Relaxed crystal structures

RbRuO3 (R-3), relaxed in r2SCAN:
{"group": "R-3", "cell": {"a": 5.312, "c": 19.299}, "sites": [["Rb", "6c", 0, 0, 0.1416], ["Ru", "6c", 0, 0, 0.3351], ["O", "18f", 0.002, 0.3912, 0.9432]]}

KRuO3 (R-3), relaxed in PBE:
{"group": "R-3", "cell": {"a": 5.404, "c": 17.869}, "sites": [["K", "6c", 0, 0, 0.1379], ["Ru", "6c", 0, 0, 0.3349], ["O", "18f", 0.0037, 0.3989, 0.941]]}
